Relaxed surfaces of ZnMg3Se4 (Pmn21)

Miller indices refer to the conventional cell with roughly a = 8.3 Å, b = 7.2 Å, c = 6.7 Å. A slab's termination, or an adsorbate's site, needn't be the most stable one. Unless it was free, the lattice is the bulk crystal's, which may come from another functional.

A (010) slab (12 Mg, 16 Se and 4 Zn atoms), relaxed in r2SCAN+rVV10:
32
Lattice="6.7378 0 0 0 8.3046 0 0 0 26.2787" pbc="T T F"
Se 0.703 2.025 6.973
Se 0.703 6.28 6.973
Mg 3.042 2.049 7.709
Mg 3.042 6.256 7.709
Zn 0.123 0 8.178
Mg 0.076 4.152 8.237
Se 4.329 0 8.376
Se 4.214 4.152 8.467
Se 0.882 0 10.586
Se 0.959 4.152 10.701
Mg 3.449 0 10.8
Zn 3.41 4.152 10.813
Mg 0.085 2.06 11.872
Mg 0.085 6.244 11.872
Se 4.246 2.145 11.958
Se 4.246 6.159 11.958
Se 0.877 2.007 14.32
Se 0.877 6.297 14.32
Mg 3.454 2.092 14.407
Mg 3.454 6.213 14.407
Zn 0.041 0 15.465
Mg 0.08 4.152 15.479
Se 4.328 0 15.578
Se 4.251 4.152 15.692
Se 0.845 0 17.811
Se 0.96 4.152 17.903
Mg 3.445 0 18.042
Zn 3.492 4.152 18.1
Mg 6.41 2.104 18.57
Mg 6.41 6.201 18.57
Se 4.072 2.127 19.306
Se 4.072 6.177 19.306
